Relaxed surfaces of Ag3Al2V3O12 (Ia-3d)

Miller indices refer to the conventional cell with roughly a = 12.2 Å. A slab's termination, or an adsorbate's site, needn't be the most stable one. Unless it was free, the lattice is the bulk crystal's, which may come from another functional.

A (110) slab (24 Ag, 16 Al, 96 O and 24 V atoms), relaxed in r2SCAN with the first 100 atoms held:
160
Lattice="10.6138 0 0 -3.5379 10.0068 0 0 0 33.7229" pbc="T T F"
O 0.148 3.009 11.621
O 5.455 3.022 11.613
O 1.621 6.998 11.621
O 6.928 6.985 11.613
Ag 9.729 0.625 11.81
V -0.884 4.378 11.81
V 2.653 5.629 11.81
Ag 2.653 9.381 11.81
O 7.505 1.56 12.343
O 4.878 8.447 12.343
O 2.788 2.407 12.35
O -1.019 7.6 12.35
Ag 2.653 0 12.893
V 4.422 2.502 12.893
Ag 6.191 5.003 12.893
V -2.653 7.505 12.893
O 4.878 0.929 13.436
O -0.738 4.913 13.444
O 2.507 5.094 13.444
O -3.109 9.078 13.436
V 7.96 1.876 13.977
Ag 0.884 3.127 13.977
Ag 0.884 6.88 13.977
V 4.422 8.131 13.977
O 9.595 1.359 14.166
O 4.569 3.649 14.174
O 7.814 6.358 14.174
O 2.788 8.648 14.166
O 7.814 3.559 14.33
O 4.569 6.448 14.33
Al 0 0 15.06
Al 5.307 0 15.06
O 1.621 1.028 15.052
O 6.928 1.028 15.067
Al -1.769 5.003 15.06
Al 3.538 5.003 15.06
O 0.148 8.979 15.052
O 5.455 8.979 15.067
O 2.507 3.559 15.79
O -0.738 6.448 15.79
O -0.738 3.649 15.946
O 2.507 6.358 15.946
O 4.288 1.359 15.954
O -2.519 8.648 15.954
V 2.653 1.876 16.143
Ag 6.191 3.127 16.143
Ag 6.191 6.88 16.143
V -0.884 8.131 16.143
O 10.185 0.929 16.684
O 4.569 4.913 16.676
O 7.814 5.094 16.676
O 2.198 9.078 16.684
Ag 7.96 0 17.226
V -0.884 2.502 17.226
Ag 0.884 5.003 17.226
V 2.653 7.505 17.226
O 2.198 1.56 17.777
O 8.094 2.407 17.769
O 4.288 7.6 17.769
O -0.429 8.447 17.777
Ag 4.422 0.625 18.31
V 4.422 4.378 18.31
V 7.96 5.629 18.31
Ag -2.653 9.381 18.31
O 0.148 3.022 18.507
O 5.455 3.009 18.499
O 1.621 6.985 18.507
O 6.928 6.998 18.499
O 2.788 3.955 18.663
O -1.019 6.052 18.663
O 6.647 0.631 19.385
Al 1.769 2.502 19.393
Al 7.076 2.502 19.393
O 7.505 4.372 19.4
O 4.878 5.635 19.4
Al 0 7.505 19.393
Al 5.307 7.505 19.393
O 5.736 9.376 19.385
O 0.75 1.048 20.123
O 1.019 8.959 20.123
O 3.39 1.981 20.279
O 8.697 1.994 20.287
O -1.621 8.025 20.279
O 3.686 8.013 20.287
V 9.729 0.625 20.476
Ag -0.884 4.378 20.476
Ag 2.653 5.629 20.476
V 2.653 9.381 20.476
O 6.057 2.596 21.017
O 1.34 3.443 21.009
O 0.429 6.563 21.009
O 6.326 7.411 21.017
Ag 2.653 0 21.559
V 4.422 2.502 21.559
Ag 6.191 5.003 21.559
V -2.653 7.505 21.559
O 9.583 0.09 22.11
O 3.967 4.075 22.102
O 8.416 5.932 22.102
O 2.8 9.917 22.11
O 9.432 1.495 7.273
O 2.951 8.511 7.273
Ag 7.96 0 7.369
Ag 2.017 1.638 7.514
Ag -0.248 8.369 7.514
O 4.214 0.392 7.957
O 8.937 4.084 7.956
O 3.446 5.923 7.956
O -2.445 9.615 7.957
V 9.53 2.6 8.511
V 2.853 7.407 8.511
Ag 0.884 5.003 8.587
Ag 3.636 3.99 8.738
Ag -1.867 6.017 8.738
O 0.672 2.764 9.036
O 1.096 7.243 9.036
V 4.445 0.791 9.548
V -2.676 9.216 9.548
O 6.044 1.408 9.768
O 8.559 2.04 9.822
O 3.273 2.112 9.764
O -1.504 7.895 9.764
O 3.823 7.967 9.822
O 6.339 8.599 9.768
O 1.195 0.588 10.592
O 0.574 9.419 10.592
Al 1.678 2.494 10.681
Al 0.091 7.513 10.681
O 2.183 4.382 10.757
O -0.414 5.625 10.757
Al 7.109 2.474 10.853
Al 5.273 7.533 10.853
O 8.081 4.002 11.408
O 4.302 6.005 11.408
V 0.906 3.109 22.749
V 0.863 6.897 22.749
O 4.128 1.37 22.808
Ag 7.998 1.903 22.785
Ag 4.385 8.104 22.785
O -2.359 8.637 22.808
O -0.666 3.741 23.063
O 2.435 6.266 23.063
O 0.866 1.427 23.3
O 0.903 8.58 23.3
Al 5.233 0.158 23.489
Al -3.464 9.849 23.489
O 2.004 3.869 23.742
Al 3.648 4.893 23.704
Al 8.735 5.114 23.704
O -0.235 6.138 23.742
O 7.442 3.792 23.869
O 4.941 6.215 23.869
O 6.099 1.176 24.585
O 6.283 8.83 24.585
O 4.641 3.744 24.674
O 7.742 6.262 24.674
V 6.177 2.981 24.926
V 6.206 7.026 24.926
O 6.602 3.172 26.427
O 5.781 6.834 26.427

A (100) slab (24 Ag, 16 Al, 96 O and 24 V atoms), relaxed in r2SCAN with the first 76 atoms held:
160
Lattice="12.2558 0 0 0 12.2558 0 0 0 28.858" pbc="T T F"
O 3.585 2.553 11.608
O 8.67 3.575 11.608
O 2.543 8.681 11.608
O 9.713 9.703 11.608
O 1.775 0.511 12.376
O 11.734 1.775 12.386
O 0.521 4.353 12.386
O 10.481 5.617 12.376
O 4.353 6.639 12.376
O 6.649 7.903 12.386
O 5.606 10.481 12.386
O 7.903 11.745 12.376
Al 0 0 12.897
Al 6.128 0 12.897
V 3.064 1.532 12.897
Ag 9.192 1.532 12.897
Ag 3.064 4.596 12.897
V 9.192 4.596 12.897
Al 0 6.128 12.897
Al 6.128 6.128 12.897
V 3.064 7.66 12.897
Ag 9.192 7.66 12.897
Ag 3.064 10.724 12.897
V 9.192 10.724 12.897
O 4.353 0.511 13.418
O 6.649 1.775 13.408
O 5.606 4.353 13.408
O 7.903 5.617 13.418
O 1.775 6.639 13.418
O 11.734 7.903 13.408
O 0.521 10.481 13.408
O 10.481 11.745 13.418
O 2.543 2.553 14.186
O 9.713 3.575 14.186
O 3.585 8.681 14.186
O 8.67 9.703 14.186
Ag 0 3.064 14.429
V 6.128 3.064 14.429
V 0 9.192 14.429
Ag 6.128 9.192 14.429
O 0.511 0.521 14.672
O 11.745 5.606 14.672
O 5.617 6.649 14.672
O 6.639 11.734 14.672
O 8.681 1.289 15.44
O 3.575 4.839 15.44
O 9.703 7.417 15.44
O 2.553 10.967 15.44
O 4.839 2.543 15.45
O 7.417 3.585 15.45
O 1.289 8.67 15.45
O 10.967 9.713 15.45
V 1.532 0 15.961
Ag 4.596 0 15.961
V 7.66 0 15.961
Ag 10.724 0 15.961
Al 3.064 3.064 15.961
Al 9.192 3.064 15.961
Ag 1.532 6.128 15.961
V 4.596 6.128 15.961
Ag 7.66 6.128 15.961
V 10.724 6.128 15.961
Al 3.064 9.192 15.961
Al 9.192 9.192 15.961
O 2.553 1.289 16.482
O 10.967 2.543 16.472
O 1.289 3.585 16.472
O 9.703 4.839 16.482
O 3.575 7.417 16.482
O 7.417 8.67 16.472
O 4.839 9.713 16.472
O 8.681 10.967 16.482
O 6.639 0.521 17.25
O 5.617 5.606 17.25
O 11.745 6.649 17.25
O 0.511 11.734 17.25
O 0.28 7.886 7.281
O 11.976 10.497 7.281
Ag 0 3.064 8.158
V 0 9.192 8.199
O 6.694 6.298 8.428
O 5.562 12.086 8.428
O 11.543 0.896 8.54
O 0.713 5.232 8.54
Ag 4.682 6.711 8.75
Ag 7.574 11.673 8.75
Ag 10.974 6.417 8.968
Ag 1.281 11.966 8.968
O 3.61 1.597 9.148
O 8.645 4.531 9.148
O 2.71 7.356 9.245
O 9.546 11.027 9.245
O 10.8 8.736 9.266
O 1.456 9.648 9.266
V 4.582 0.181 9.698
V 10.555 0.159 9.688
V 7.674 5.947 9.698
V 1.701 5.969 9.688
Al 3.03 9.167 9.942
Al 9.225 9.216 9.942
O 9.402 1.48 10.028
Al 2.877 2.891 10.044
Al 9.379 3.236 10.044
O 2.854 4.648 10.028
O 8.693 7.337 10.002
O 3.563 11.047 10.002
O 1.189 2.471 10.31
O 11.067 3.657 10.31
O 4.833 8.77 10.281
O 7.423 9.614 10.281
O 0.71 6.449 11.012
O 11.546 11.934 11.012
O 5.589 0.596 11.072
O 6.667 5.532 11.072
Ag 6.128 3.064 11.204
Ag 0 9.192 11.183
V 6.128 9.192 11.317
V 0 3.064 11.396
V 0 3.064 17.497
V 6.128 9.192 17.513
Ag 0 9.192 17.636
Ag 6.128 3.064 17.724
O 8.834 2.345 17.783
O 3.422 3.783 17.783
O 9.722 8.668 17.772
O 2.533 9.715 17.772
O 0.616 1.873 18.548
O 11.639 4.255 18.548
O 5.718 7.895 18.581
O 6.538 10.489 18.581
O 7.965 6.554 18.715
O 4.291 11.829 18.715
Al 6.232 0.08 18.929
Al 0.252 0.187 18.856
O 10.75 0.157 18.931
Al 12.004 5.941 18.856
O 1.506 5.971 18.931
Al 6.023 6.047 18.929
V 9.316 1.327 19.108
V 2.939 4.801 19.108
V 9.223 7.646 19.13
V 3.032 10.738 19.13
Ag 2.982 7.77 19.404
Ag 9.273 10.614 19.404
O 7.962 0.294 19.571
O 4.293 5.834 19.571
O 5.688 1.594 19.674
O 6.567 4.534 19.674
O 10.678 6.762 19.693
O 1.577 11.622 19.693
Ag 3.382 1.784 19.942
Ag 8.874 4.344 19.942
O 9.8 2.315 20.289
O 2.456 3.813 20.289
O 8.53 8.623 20.302
O 3.725 9.761 20.302
Ag 6.128 9.192 20.612
V 6.128 3.064 20.764
O 7.416 2.811 21.7
O 4.84 3.317 21.7
